Relaxed point defects in ZnMg3O4 (Pm-3m)

Each is one defect in a periodic cell, named by the atoms that it adds and removes. Nearby atoms may have rearranged, and its site needn't be the most stable one. Unless it was free, the lattice is the bulk crystal's, which may come from another functional.

Li in place of one Mg atom (LiMg35O48Zn12, charge +1), loosely relaxed in r2SCAN:
96
Lattice="4.2227 8.4454 4.2227 4.2227 4.2227 -8.4454 -4.2227 8.4454 -4.2227" pbc="T T T"
O 0 13.211 -10.962
O 2.062 10.588 -10.562
Mg 2.095 16.862 -10.546
O -0.004 10.607 -8.5
Mg 2.095 10.585 -8.456
O 4.205 10.595 -8.458
O 2.036 12.681 -8.493
Mg 2.096 14.787 -8.467
Mg 2.073 6.298 -8.364
O 2.161 8.41 -8.446
Zn 4.216 8.553 -8.385
O 2.119 16.894 -8.435
O 4.23 18.957 -8.434
Zn -0.01 12.728 -8.343
O 4.227 5.931 -7.905
Mg 2.072 4.306 -6.375
Mg -2.093 8.451 -6.352
O -0.015 8.476 -6.365
O 2.097 10.57 -6.355
O 4.212 12.665 -6.359
O 1.982 6.365 -6.306
Mg 2.118 8.427 -6.327
O 4.217 8.519 -6.334
O -2.16 10.556 -6.303
Mg -0.002 10.557 -6.322
Mg 4.215 10.574 -6.329
O -0.022 12.654 -6.302
Mg 2.105 12.672 -6.329
O 2.11 14.768 -6.334
Mg 4.223 14.755 -6.326
O 4.24 16.834 -6.314
Mg 2.107 16.862 -6.347
Mg 4.228 18.825 -6.35
Li 4.209 6.567 -6.098
O 2.16 4.225 -4.261
O 6.318 12.644 -4.253
Mg 2.132 19.016 -4.265
Mg -2.094 6.318 -4.221
O -0.013 6.309 -4.193
Mg 2.117 6.346 -4.243
O 4.213 6.338 -4.152
O -2.088 8.424 -4.244
Zn 0.012 8.441 -4.228
Zn 4.215 8.439 -4.233
O 2.101 8.451 -4.22
Mg 6.312 10.54 -4.233
O 0.011 10.555 -4.23
Mg 2.112 10.552 -4.231
O 4.22 10.556 -4.225
Zn 0.001 12.647 -4.215
O 2.113 12.661 -4.228
Zn 4.209 12.66 -4.233
O -0.009 14.761 -4.234
Mg 2.11 14.765 -4.235
O 4.208 14.769 -4.23
O 2.114 16.901 -4.241
Zn 4.224 16.859 -4.213
Mg -2.07 10.527 -4.133
Mg 0.002 14.729 -2.163
O 0 4.172 -2.058
Mg 2.095 4.218 -2.083
O 2.098 6.323 -2.098
Mg 4.215 6.337 -2.1
Mg -0.003 6.353 -2.111
O 0.015 8.443 -2.108
Mg 2.115 8.448 -2.12
Mg -2.07 8.533 -2.14
O 4.233 8.458 -2.116
O -1.982 10.587 -2.075
Mg 0.033 10.563 -2.105
O 2.116 10.562 -2.115
Mg 4.225 10.567 -2.137
O 6.397 10.601 -2.134
O 0.019 12.674 -2.12
Mg 2.118 12.666 -2.12
O 4.21 12.667 -2.118
O 2.102 14.785 -2.117
Mg 4.192 14.79 -2.104
Zn 0.001 16.689 -0.205
O 4.246 10.579 -0.054
O 2.04 4.178 0.014
Mg 2.106 6.341 0.002
Zn 4.229 8.43 -0.046
Zn 0.001 8.462 -0.014
O 2.13 8.451 -0.006
O 0.031 10.545 0.027
Mg 2.12 10.55 -0.021
Zn 0.002 12.622 -0.02
O 2.119 12.656 0.017
Zn 4.225 12.682 -0.031
Mg 4.234 10.546 1.939
O 2.128 6.337 2.103
Mg 2.093 8.44 2.091
O 4.233 8.459 2.062
Mg 2.131 12.628 2.125
O 2.181 10.534 2.157

Li in place of one Mg atom (LiMg77O104Zn26, charge -1), relaxed in r2SCAN:
208
Lattice="12.6681 4.2227 0 0 12.6681 -4.2227 4.2227 0 12.6681" pbc="T T T"
Mg 2.112 8.446 -2.11
O 4.224 8.444 -2.112
Mg 6.335 8.445 -2.111
O 2.118 10.549 -2.111
Mg 4.217 10.561 -2.111
O 6.334 10.555 -2.112
Mg 8.446 10.554 -2.11
O 10.554 10.558 -2.112
Mg 12.668 10.551 -2.104
Mg 2.081 12.699 -2.111
O 4.229 12.661 -2.111
Mg 6.333 12.667 -2.111
O 8.443 12.666 -2.111
Mg 10.555 12.668 -2.111
O 12.667 12.666 -2.113
Mg 8.449 14.784 -2.111
O 10.55 14.772 -2.112
Mg 12.668 14.777 -2.111
O 12.668 6.334 -0.065
Mg 2.081 2.111 0.032
O 4.23 2.111 -0.007
Mg 6.334 2.112 0
O 2.114 4.225 -0.002
Zn 4.216 4.217 0.006
O 6.334 4.222 -0.002
Zn 8.452 4.228 0.005
O 10.553 4.22 -0.002
Zn 12.668 4.263 0.04
Mg 2.106 6.328 0.005
O 4.223 6.334 -0.001
Mg 6.333 6.333 -0.001
O 8.438 6.334 -0.008
Mg 10.587 6.333 0.031
O 2.114 8.445 0
Zn 4.221 8.445 0
O 6.333 8.446 -0.001
Zn 8.451 8.439 0.005
O 10.553 8.447 -0.002
Zn 12.667 8.405 0.041
Mg 2.106 10.562 -0.004
O 4.223 10.556 0.001
Mg 6.334 10.557 0
O 8.444 10.557 -0.001
Mg 10.562 10.551 0.005
O 12.668 10.563 -0.005
O 2.115 12.666 0.002
Zn 4.216 12.673 -0.005
O 6.335 12.667 0.001
Zn 8.447 12.668 0.001
O 10.554 12.668 0
Zn 12.668 12.667 0
O 8.444 14.778 0.002
Mg 10.561 14.785 -0.005
O 12.667 14.772 0.006
O 2.171 2.111 2.112
Mg 4.22 2.111 2.112
O 6.334 2.109 2.112
Mg 2.081 4.191 2.112
O 4.23 4.229 2.112
Mg 6.334 4.223 2.111
O 8.438 4.216 2.111
O 12.667 4.158 2.111
Mg 10.586 4.254 2.112
O 2.118 6.341 2.112
Mg 4.218 6.329 2.112
O 6.334 6.336 2.111
Mg 8.448 6.334 2.111
O 10.497 6.334 2.111
Li 12.667 6.33 2.114
Mg 2.113 8.445 2.111
O 4.225 8.447 2.112
Mg 6.335 8.446 2.112
Mg 10.587 8.414 2.111
O 8.438 8.452 2.111
O 12.668 8.511 2.112
O 2.113 10.555 2.112
Mg 4.221 10.559 2.111
O 6.333 10.558 2.112
Mg 8.451 10.552 2.111
O 10.55 10.564 2.112
Mg 12.668 10.559 2.111
O 4.223 12.667 2.114
Mg 6.333 12.668 2.111
O 8.443 12.669 2.113
Mg 10.556 12.668 2.111
O 12.668 12.67 2.114
O 10.555 14.778 2.112
Mg 12.668 14.784 2.105
Mg 2.081 2.111 4.193
O 4.23 2.111 4.231
Mg 6.334 2.112 4.224
O 2.114 4.224 4.225
Zn 4.216 4.217 4.218
O 6.334 4.223 4.225
Zn 8.451 4.228 4.217
O 10.553 4.22 4.225
Zn 12.668 4.261 4.182
O 4.223 6.334 4.225
Mg 6.334 6.333 4.223
O 8.438 6.334 4.23
Mg 10.586 6.334 4.191
Zn 4.222 8.444 4.223
O 6.333 8.446 4.224
Zn 8.451 8.439 4.217
O 10.553 8.447 4.225
Zn 12.668 8.403 4.182
O 4.223 10.554 4.223
Mg 6.335 10.556 4.224
O 8.445 10.557 4.224
Mg 10.562 10.55 4.218
O 12.668 10.561 4.229
Mg 14.775 10.55 4.218
Zn 4.221 12.667 4.226
O 6.335 12.667 4.223
Zn 8.445 12.666 4.224
O 10.555 12.668 4.224
Zn 12.668 12.663 4.223
O 14.781 12.668 4.224
Mg 10.557 14.779 4.222
O 12.668 14.775 4.223
Mg 14.779 14.78 4.223
O 12.668 6.332 4.287
Mg 4.217 2.112 6.331
O 6.335 2.111 6.337
Mg 8.446 2.113 6.333
O 4.223 4.225 6.337
Mg 6.334 4.223 6.333
O 8.445 4.222 6.335
Mg 10.561 4.226 6.328
O 12.667 4.215 6.339
Mg 14.774 4.226 6.328
Mg 4.221 6.333 6.334
O 6.333 6.335 6.336
Mg 8.45 6.334 6.33
O 10.55 6.333 6.34
Mg 12.667 6.333 6.336
O 14.785 6.333 6.342
O 4.223 8.445 6.333
Mg 6.335 8.446 6.334
O 8.445 8.447 6.334
Mg 10.562 8.44 6.328
Mg 14.774 8.44 6.329
O 12.668 8.451 6.339
Mg 12.668 10.55 6.328
Mg 4.223 10.563 6.341
O 6.335 10.557 6.334
Mg 8.445 10.557 6.334
O 10.555 10.556 6.334
O 14.78 10.557 6.335
O 4.223 12.662 6.329
Mg 6.328 12.673 6.34
O 8.445 12.667 6.334
Mg 10.555 12.667 6.334
O 12.667 12.668 6.336
Mg 14.779 12.668 6.334
O 10.557 14.778 6.332
Mg 12.669 14.781 6.335
O 14.778 14.778 6.334
O 4.225 2.112 8.445
Mg 6.335 2.111 8.447
O 8.447 2.111 8.445
Zn 4.222 4.224 8.449
O 6.335 4.224 8.445
Zn 8.445 4.222 8.446
O 10.555 4.221 8.446
Zn 12.669 4.221 8.442
O 14.779 4.221 8.446
O 4.222 6.338 8.445
Mg 6.333 6.334 8.446
O 8.443 6.334 8.446
Mg 10.555 6.334 8.444
O 12.666 6.333 8.446
Mg 14.779 6.334 8.445
Zn 4.223 8.45 8.446
O 6.336 8.445 8.445
Zn 8.445 8.447 8.443
O 10.555 8.446 8.446
Zn 12.669 8.445 8.442
O 14.779 8.447 8.446
O 4.222 10.552 8.439
O 8.446 10.557 8.444
Mg 10.556 10.557 8.444
O 12.667 10.559 8.446
Mg 14.779 10.556 8.446
O 6.337 12.666 8.443
O 10.557 12.667 8.444
Zn 12.668 12.669 8.445
O 14.778 12.667 8.445
O 12.667 14.779 8.443
Mg 6.329 10.563 8.45
Zn 8.439 12.674 8.451
Mg 14.783 14.785 8.45
O 14.774 6.334 10.549
Mg 4.223 2.112 10.555
O 6.34 2.112 10.551
Mg 8.44 2.111 10.562
O 4.223 4.229 10.552
Mg 6.329 4.219 10.563
O 8.446 4.224 10.556
Mg 10.557 4.222 10.558
O 12.667 4.22 10.554
Mg 14.784 4.227 10.562
O 6.336 6.335 10.556
Mg 8.444 6.332 10.558
O 10.555 6.334 10.554
Mg 12.673 6.334 10.56
O 12.667 8.446 10.555
Mg 14.784 8.441 10.563

One O vacancy (Mg36O47Zn12, charge +2), loosely relaxed in r2SCAN:
95
Lattice="4.2227 8.4454 4.2227 4.2227 4.2227 -8.4454 -4.2227 8.4454 -4.2227" pbc="T T T"
O 0.057 12.669 -10.611
Mg 2.11 12.663 -10.357
O 4.21 10.578 -8.451
O 2.126 16.895 -8.462
O 2.114 8.442 -8.444
Zn 4.217 8.481 -8.441
Mg 2.106 10.549 -8.415
O 0 10.557 -8.449
Zn -0.009 12.668 -8.415
O 2.102 12.662 -8.391
Zn 4.234 12.664 -8.413
Mg 2.109 14.786 -8.418
Mg 2.116 16.893 -6.356
O 4.239 16.895 -6.363
O 2.112 6.333 -6.335
Mg 4.233 6.336 -6.337
O -0.057 8.445 -6.288
Mg 2.128 8.441 -6.337
O 4.235 8.443 -6.348
Mg 6.337 8.476 -6.326
O -2.112 10.524 -6.293
O 2.099 10.543 -6.32
Mg -0.007 10.556 -6.328
Mg 4.223 10.564 -6.325
O -0.017 12.664 -6.313
Mg 2.107 12.665 -6.319
O 4.217 12.668 -6.319
Mg 6.319 12.666 -6.333
O 2.111 14.779 -6.333
Mg 4.219 14.771 -6.335
O 6.342 14.761 -6.324
Mg 6.337 16.854 -6.328
Mg 4.229 19.003 -6.346
O 2.122 16.897 -4.284
Zn 4.234 16.891 -4.261
O 2.111 4.225 -4.228
Mg 2.129 6.332 -4.228
O 4.233 6.318 -4.236
O -0.057 6.382 -4.227
Zn 0.134 8.444 -4.228
O 2.134 8.439 -4.232
Zn 4.232 8.444 -4.226
O -0.063 10.502 -4.223
Mg 2.125 10.555 -4.224
O 4.222 10.556 -4.225
Mg 6.319 10.559 -4.223
Mg -2.112 10.763 -4.22
Zn 0.006 12.707 -4.224
O 2.094 12.665 -4.212
Zn 4.214 12.665 -4.219
O 6.315 12.675 -4.218
Zn 8.319 12.671 -4.224
O 0.009 14.808 -4.217
Mg 2.113 14.774 -4.249
O 4.212 14.793 -4.215
Mg 6.317 14.781 -4.22
Mg 2.112 16.895 -2.318
O -2.112 6.366 -2.153
O -0.062 8.442 -2.171
O -2.109 10.512 -2.151
O -0.001 4.223 -2.109
Mg 2.107 4.259 -2.122
Mg -0.006 6.342 -2.115
Mg 4.226 6.343 -2.117
O 2.102 6.352 -2.124
Mg 2.125 8.447 -2.116
O 4.227 8.445 -2.128
Mg -0.006 10.548 -2.117
O 2.1 10.54 -2.124
Mg 4.222 10.549 -2.124
O 6.346 10.569 -2.127
Mg 2.107 12.637 -2.125
O -0.001 12.669 -2.118
O 4.209 12.671 -2.094
Mg 6.317 12.67 -2.113
Mg 0.007 14.79 -2.112
O 2.111 14.823 -2.071
Mg 4.214 14.778 -2.113
O 0.056 2.066 -0.001
O 2.111 4.287 -0.001
Mg 2.112 6.358 0.002
O 2.112 8.446 -0.002
Zn 4.214 8.445 -0.035
O -0.01 10.527 -0.013
Mg 2.11 10.533 -0.004
O 4.234 10.533 0.002
Mg 6.339 10.564 -0.031
Zn -0.012 12.633 -0.012
O 2.112 12.605 -0.004
Zn 4.232 12.631 0.004
Mg 2.111 14.574 -0.004
O 0.061 14.833 -0.006
O 2.123 6.35 2.122
Mg 4.227 10.55 2.111
O 4.284 8.449 2.168

One interstitial O atom (Mg36O49Zn12, charge -2), loosely relaxed in r2SCAN:
97
Lattice="4.2227 8.4454 4.2227 4.2227 4.2227 -8.4454 -4.2227 8.4454 -4.2227" pbc="T T T"
Mg 2.098 12.671 -10.564
O -0.268 12.401 -10.218
O 3.95 6.68 -8.712
O 2.041 8.527 -8.462
Zn 0.002 8.45 -8.446
O -0.02 10.49 -8.366
Mg -2.102 10.571 -8.437
Mg 2.077 10.572 -8.449
Zn -0.022 12.649 -8.371
O 2.137 12.668 -8.421
Mg 2.133 14.805 -8.422
O 2.113 16.95 -8.382
O 0.081 8.429 -6.409
Mg 2.128 8.442 -6.372
Mg 0.008 6.349 -6.324
O 2.118 6.328 -6.338
Mg 4.23 6.324 -6.345
O 4.224 8.472 -6.303
Mg -0.001 10.52 -6.321
O -2.115 10.55 -6.328
O 2.125 10.566 -6.324
Mg 4.223 10.559 -6.328
O 0.004 12.671 -6.334
Mg 2.117 12.659 -6.338
O 4.222 12.657 -6.334
O 2.113 14.778 -6.329
Mg 4.229 14.784 -6.343
Mg 2.096 16.895 -6.319
O 4.209 16.891 -6.337
Mg 4.199 18.973 -6.299
O -1.77 8.173 -4.498
Zn 0.001 4.226 -4.221
O 0.082 6.265 -4.242
Mg 2.126 6.298 -4.226
O 4.222 6.362 -4.198
Zn 0.074 8.424 -4.245
O 2.111 8.448 -4.219
Zn 4.234 8.436 -4.223
Mg -2.111 10.55 -4.218
O 0.025 10.583 -4.225
Mg 2.113 10.556 -4.229
O 4.211 10.557 -4.22
Mg 6.329 10.561 -4.195
Zn 0.001 12.659 -4.211
O 2.12 12.655 -4.247
Zn 4.227 12.667 -4.224
O 6.32 12.657 -4.231
O 0.003 14.78 -4.235
Mg 2.117 14.761 -4.236
O 4.22 14.762 -4.245
Mg 6.305 14.814 -4.246
O 2.094 16.872 -4.228
O 2.04 4.206 -4.143
O -3.224 9.442 -3.233
O -0.015 4.303 -2.181
O 2.126 14.72 -2.193
Mg -2.097 4.226 -2.097
Mg 2.074 4.22 -2.095
O -2.115 6.339 -2.115
Mg -0.004 6.349 -2.147
O 2.122 6.344 -2.099
Mg 4.216 6.334 -2.111
O 0.023 8.446 -2.087
Mg 2.108 8.437 -2.106
O 4.2 8.433 -2.102
Mg 4.211 10.539 -2.106
O 6.255 10.499 -2.097
Mg 0.023 10.581 -2.089
O 2.117 10.556 -2.11
O 4.217 12.649 -2.129
Mg 6.303 12.643 -2.072
Mg -2.084 12.698 -2.085
O 0.063 12.726 -2.11
Mg 2.126 12.672 -2.127
Mg 0.029 14.783 -2.117
Mg 2.152 16.865 -2.145
O -1.884 10.789 -1.884
Zn -0.016 4.301 -0.017
O 2.143 4.25 0.001
O 0.006 6.338 0.005
Mg 2.118 6.337 0
O 2.111 8.435 -0.001
Zn 4.221 8.444 0.005
Zn -0.01 8.464 -0.011
O 4.201 10.54 -0.002
O 0.046 10.563 0.046
Mg 2.104 10.562 0.006
Zn -0.004 12.665 -0.004
O 2.108 12.668 -0.013
Mg 2.147 14.748 -0.024
O -0.004 14.779 -0.004
O 2.117 6.344 2.116
O 4.215 8.434 2.098
Mg 2.104 8.456 2.103
O 2.053 10.547 2.053
Mg 4.199 10.592 2.086
Zn 4.176 8.402 4.176

One interstitial Mg atom (Mg37O48Zn12, charge +2), loosely relaxed in r2SCAN:
97
Lattice="4.2227 8.4454 4.2227 4.2227 4.2227 -8.4454 -4.2227 8.4454 -4.2227" pbc="T T T"
Mg 0.843 13.537 -11.823
O 2.002 14.684 -10.664
Mg 0.002 10.527 -10.528
O 2.138 10.543 -10.529
O -0.027 12.622 -10.494
O 2.097 16.848 -8.465
Mg 2.098 6.373 -8.441
Zn 0.002 8.446 -8.441
O 2.112 8.458 -8.431
Mg 2.117 10.527 -8.403
Mg -2.101 10.561 -8.443
O 0.013 10.554 -8.444
Zn -0.003 12.664 -8.42
O 2.126 12.668 -8.399
Mg 2.102 14.771 -8.399
Mg 0.041 10.562 -6.373
Mg 2.101 4.227 -6.305
Mg 0.003 6.339 -6.324
O 2.114 6.366 -6.307
Mg -2.082 8.448 -6.346
O 0.003 8.456 -6.328
Mg 2.074 8.492 -6.325
O 4.23 8.517 -6.307
O -2.082 10.587 -6.332
O 2.119 10.569 -6.323
Mg 4.214 10.579 -6.32
O 0.006 12.672 -6.329
Mg 2.12 12.676 -6.322
O 4.217 12.678 -6.325
Mg 0.01 14.789 -6.321
O 2.119 14.782 -6.32
Mg 4.215 14.795 -6.317
Mg 2.121 16.876 -6.309
O 4.225 16.884 -6.331
Mg 4.078 6.587 -6.097
Mg -1.875 10.81 -4.367
Zn 0.005 4.224 -4.221
O 2.118 4.232 -4.22
Mg -2.082 6.306 -4.218
O 0.002 6.332 -4.21
Mg 2.072 6.338 -4.183
O 4.216 6.352 -4.168
O -2.048 8.401 -4.248
Zn 0.027 8.441 -4.227
O 2.117 8.448 -4.216
Zn 4.199 8.488 -4.154
Mg 6.219 10.43 -4.18
O 0.055 10.574 -4.229
Mg 2.126 10.565 -4.213
O 4.209 10.569 -4.207
Zn 0.069 12.71 -4.247
O 2.122 12.68 -4.216
Zn 4.188 12.686 -4.204
O 6.269 12.703 -4.195
O 0.017 14.791 -4.238
Mg 2.141 14.797 -4.226
O 4.231 14.79 -4.209
O 2.121 16.899 -4.214
Mg 0.044 14.653 -2.227
Mg 0.006 2.151 -2.126
Mg -2.106 4.22 -2.107
O 0.015 4.235 -2.111
Mg 2.121 4.269 -2.149
Mg 0.043 6.304 -2.106
O 2.123 6.347 -2.106
O 0.049 8.446 -2.097
Mg 2.125 8.454 -2.102
O 4.231 8.458 -2.101
Mg 0.047 10.548 -2.12
O 6.331 10.545 -2.122
O 2.125 10.56 -2.105
Mg 4.218 10.576 -2.083
O -0.018 12.625 -2.126
Mg 2.138 12.653 -2.102
O 4.233 12.677 -2.102
O 2.101 14.767 -2.112
Mg -1.888 8.291 -1.892
O -0.03 2.214 -0.034
Zn -0.001 4.272 -0.002
O 2.139 4.295 0.007
O 0.014 6.354 0.014
Mg 2.126 6.358 -0.01
Zn 0.035 8.455 0.035
O 2.121 8.456 -0.005
Zn 4.242 8.464 -0.035
O -0.022 10.54 -0.022
Mg 2.129 10.573 -0.01
O 4.236 10.567 0.008
Zn 0.009 12.603 0.009
O 2.114 12.662 0.002
O 0.023 14.67 0.022
Mg 2.015 8.498 2.015
O 4.252 8.48 2.046
Mg 2.109 4.254 2.108
O 2.105 10.557 2.102
O 2.155 6.38 2.154
Zn 3.763 7.95 3.763

One interstitial Mg atom (Mg37O48Zn12, charge +1, atomic moments summing to 0.8 μB), loosely relaxed in r2SCAN:
97
Lattice="4.2227 8.4454 4.2227 4.2227 4.2227 -8.4454 -4.2227 8.4454 -4.2227" pbc="T T T"
Mg 0.004 10.561 -10.549
O 0.017 12.682 -10.371
O 2.083 16.841 -8.459
Mg 2.121 6.348 -8.439
Zn 0.003 8.448 -8.443
O 2.105 8.458 -8.434
Mg 2.112 10.531 -8.414
Mg -2.101 10.564 -8.44
O 0.012 10.551 -8.439
Zn -0.007 12.666 -8.385
O 2.148 12.669 -8.389
Mg 2.103 14.771 -8.401
Mg 0.035 10.554 -6.366
Mg 2.125 4.229 -6.327
Mg 0.006 6.341 -6.324
O 2.119 6.361 -6.308
Mg -2.103 8.451 -6.321
O 0.008 8.456 -6.34
Mg 2.083 8.481 -6.333
O 4.223 8.515 -6.291
O -2.085 10.583 -6.327
O 2.117 10.567 -6.327
Mg 4.211 10.576 -6.32
O 0.012 12.672 -6.332
Mg 2.125 12.677 -6.323
O 4.207 12.678 -6.344
Mg 0.008 14.79 -6.319
O 2.12 14.787 -6.318
Mg 4.22 14.798 -6.311
Mg 2.131 16.886 -6.31
O 4.229 16.888 -6.322
Mg 4.11 6.556 -6.114
Mg -1.891 10.778 -4.336
Zn 0.003 4.225 -4.22
O 2.106 4.233 -4.215
Mg -2.103 6.338 -4.22
O 0.008 6.328 -4.211
Mg 2.08 6.332 -4.188
O 4.215 6.373 -4.155
Zn 0.061 8.443 -4.23
O 2.113 8.449 -4.212
O -1.925 8.46 -4.207
Zn 4.198 8.48 -4.158
Mg 6.222 10.435 -4.186
O 4.197 10.547 -4.203
O 0.068 10.595 -4.231
Mg 2.127 10.568 -4.215
Zn 0.065 12.703 -4.248
O 2.129 12.684 -4.216
Zn 4.173 12.685 -4.205
O 6.169 12.663 -4.228
O 0.02 14.77 -4.249
Mg 2.14 14.807 -4.221
O 4.229 14.797 -4.21
O 2.13 16.903 -4.216
Mg -3.442 9.238 -3.444
O -2.204 10.468 -2.204
Mg 0.038 14.658 -2.224
Mg 0.007 2.125 -2.102
Mg -2.105 4.225 -2.106
O 0.013 4.235 -2.118
Mg 2.113 4.258 -2.14
O -2.09 6.336 -2.09
Mg 0.032 6.309 -2.112
O 2.119 6.344 -2.106
O 0.057 8.447 -2.076
Mg 2.124 8.454 -2.098
O 4.23 8.461 -2.094
Mg 0.045 10.549 -2.121
O 2.128 10.564 -2.104
Mg 4.225 10.583 -2.083
O 6.336 10.552 -2.118
O -0.013 12.619 -2.14
Mg 2.136 12.663 -2.092
O 4.23 12.68 -2.093
O 2.105 14.774 -2.11
Mg -1.902 8.33 -1.903
Zn 4.241 8.462 -0.05
O 0.011 2.305 0.011
Zn -0.001 4.287 -0.001
O 2.155 4.292 0.001
O 0.011 6.344 0.01
Mg 2.126 6.353 -0.012
Zn 0.032 8.453 0.031
O 2.101 8.455 -0.016
O -0.016 10.553 -0.017
Mg 2.134 10.575 -0.003
O 4.236 10.574 0.006
Zn 0.01 12.599 0.01
O 2.124 12.665 0.006
O -0.013 14.591 -0.013
O 4.218 8.441 1.946
Mg 2.012 8.489 2.011
Mg 2.107 4.24 2.106
O 2.134 6.359 2.133
O 2.108 10.557 2.107
Zn 3.745 7.947 3.745

One interstitial Zn atom (Mg36O48Zn13, charge +1, atomic moments summing to 0.8 μB), loosely relaxed in r2SCAN:
97
Lattice="4.2227 8.4454 4.2227 4.2227 4.2227 -8.4454 -4.2227 8.4454 -4.2227" pbc="T T T"
Mg 0.01 10.552 -10.536
O 0.006 12.676 -10.351
Mg 2.113 6.358 -8.435
Zn 0.009 8.452 -8.438
O 2.112 8.468 -8.436
Mg 2.109 10.549 -8.417
Mg -2.1 10.567 -8.435
O 0.008 10.555 -8.429
Zn -0.001 12.672 -8.367
O 2.148 12.675 -8.395
Mg 2.113 14.778 -8.406
O 2.089 16.847 -8.443
Mg 2.112 4.232 -6.315
Mg 0.011 6.344 -6.323
O 2.133 6.355 -6.316
Mg -2.091 8.454 -6.334
O 0.018 8.453 -6.336
Mg 2.1 8.476 -6.335
O 4.233 8.51 -6.291
O -2.092 10.577 -6.313
Mg 0.03 10.553 -6.349
O 2.12 10.57 -6.323
Mg 4.21 10.576 -6.316
O 0.013 12.675 -6.33
Mg 2.124 12.679 -6.323
O 4.201 12.679 -6.343
Mg 0.012 14.792 -6.323
O 2.124 14.789 -6.317
Mg 4.221 14.802 -6.311
Mg 2.133 16.885 -6.308
O 4.234 16.888 -6.319
Mg 4.164 6.518 -6.153
Mg -1.93 10.74 -4.282
Zn 0.052 12.685 -4.252
O 0.021 14.768 -4.255
Zn 0.008 4.229 -4.214
O 2.11 4.231 -4.205
Mg -2.09 6.329 -4.213
O 0.017 6.333 -4.215
Mg 2.097 6.33 -4.194
O 4.222 6.371 -4.164
Zn 0.079 8.45 -4.224
O -1.904 8.454 -4.218
O 2.116 8.452 -4.21
Zn 4.194 8.462 -4.171
Mg 6.197 10.412 -4.168
O 4.191 10.545 -4.202
O 0.059 10.594 -4.224
Mg 2.123 10.569 -4.211
O 2.127 12.684 -4.214
Zn 4.166 12.682 -4.205
O 6.161 12.668 -4.221
Mg 2.143 14.804 -4.224
O 4.229 14.796 -4.209
O 2.13 16.904 -4.219
Zn -3.567 9.117 -3.567
Mg 0.055 14.635 -2.249
Mg 0.011 2.136 -2.11
Mg -2.1 4.234 -2.101
O 0.011 4.246 -2.111
Mg 2.111 4.253 -2.123
Mg 0.029 6.327 -2.115
O 2.123 6.347 -2.103
O -2.093 6.354 -2.093
O 0.051 8.452 -2.076
Mg 2.123 8.457 -2.099
O 4.232 8.462 -2.096
O -2.145 10.524 -2.145
Mg 0.04 10.555 -2.11
O 2.129 10.566 -2.099
Mg 4.222 10.582 -2.08
O 6.339 10.557 -2.116
O 0.002 12.625 -2.134
Mg 2.138 12.662 -2.09
O 4.227 12.681 -2.093
O 2.107 14.779 -2.106
Mg -1.94 8.388 -1.941
Zn 4.241 8.459 -0.057
O 0.008 2.333 0.007
Zn 0.006 4.319 0.005
O 2.155 4.287 0.01
O 0.017 6.353 0.016
Mg 2.13 6.354 -0.013
Zn 0.02 8.453 0.019
O 2.102 8.457 -0.022
O 0.001 10.557 0
Mg 2.135 10.579 -0.002
O 4.237 10.573 0.006
Zn 0.012 12.596 0.012
O 2.127 12.666 0.011
O 0 14.589 0
O 4.225 8.446 1.938
Mg 1.985 8.503 1.985
Mg 2.118 4.236 2.118
O 2.146 6.37 2.145
O 2.115 10.557 2.114
Zn 3.662 7.865 3.661

O in place of one Mg atom (Mg35O49Zn12, charge -2), loosely relaxed in r2SCAN:
96
Lattice="4.2227 8.4454 4.2227 4.2227 4.2227 -8.4454 -4.2227 8.4454 -4.2227" pbc="T T T"
O 0.049 12.463 -10.551
Mg 2.078 12.717 -10.559
O 2.131 8.442 -8.474
Mg -2.055 10.569 -8.47
Zn 0.02 12.753 -8.534
Mg 2.062 14.775 -8.515
Zn 0.033 8.443 -8.425
O 0.031 10.529 -8.438
Mg 2.128 10.547 -8.442
O 2.123 12.671 -8.44
O 2.124 16.884 -8.446
Zn 4.24 4.339 -8.341
Zn 4.242 8.318 -8.339
O 2.903 6.324 -6.817
O -2.058 10.553 -6.381
Mg 4.225 14.779 -6.359
Mg 2.233 4.316 -6.339
O -0.013 8.447 -6.331
Mg 2.223 8.356 -6.333
Mg 6.296 8.382 -6.337
Mg -2.121 8.476 -6.325
O 4.268 8.647 -6.327
Mg 0.028 10.549 -6.344
O 2.124 10.565 -6.333
Mg 4.241 10.606 -6.335
O 0.021 12.656 -6.303
Mg 2.112 12.668 -6.341
O 4.241 12.684 -6.337
Mg 0.035 14.77 -6.275
O 2.145 14.774 -6.311
Mg 2.115 16.88 -6.347
O 4.241 16.872 -6.337
Mg 4.245 18.948 -6.332
O 1.719 6.342 -5.913
Mg 6.419 14.78 -4.39
Zn 4.241 8.357 -4.319
O 6.353 12.665 -4.26
O 2.151 4.213 -4.199
Zn 0.047 4.26 -4.244
Mg -2.132 6.347 -4.19
O -0.058 6.342 -4.164
O -2.1 8.439 -4.226
Zn 0.028 8.428 -4.227
O 2.148 8.458 -4.184
Mg -2.129 10.543 -4.176
O 0.04 10.539 -4.235
Mg 2.147 10.543 -4.236
O 4.246 10.583 -4.209
Mg 6.357 10.561 -4.229
Zn 0.012 12.64 -4.209
O 2.136 12.673 -4.219
Zn 4.256 12.672 -4.208
O 0.019 14.767 -4.214
Mg 2.123 14.778 -4.231
O 4.264 14.778 -4.216
O 2.137 16.881 -4.231
Mg 2.189 6.333 -4.056
O 4.236 6.334 -4.031
Mg -2.066 4.23 -2.131
O 0.028 4.23 -2.147
Mg 2.133 4.192 -2.089
O -2.09 6.306 -2.1
Mg -0.006 6.322 -2.079
O 2.119 6.327 -2.051
O 0.035 8.432 -2.109
Mg 2.142 8.452 -2.097
O 4.241 8.455 -2.089
Mg 0.027 10.543 -2.12
O 6.349 10.542 -2.118
O -1.959 10.55 -2.117
O 2.127 10.557 -2.111
Mg 4.26 10.563 -2.127
O 0.027 12.672 -2.118
Mg 2.112 12.654 -2.112
O 4.211 12.667 -2.113
Mg 0 14.786 -2.101
O 2.091 14.782 -2.117
Mg 4.083 14.788 -2.108
O 0.09 2.105 -0.27
O 2.133 4.213 0.005
Mg 2.106 6.314 0.018
O 0.009 6.352 -0.001
Zn 4.243 8.444 -0.01
Zn 0.001 8.45 -0.016
O 2.125 8.451 -0.007
O 0.025 10.554 0.002
Mg 2.128 10.564 -0.02
O 4.251 10.569 -0.031
Zn 0 12.656 -0.015
O 2.119 12.666 -0.013
O 0.012 14.754 -0.013
O 2.119 10.558 2.044
Mg 4.282 10.566 2.014
O 2.144 6.357 2.103
Mg 2.152 8.438 2.087
O 4.242 8.437 2.061
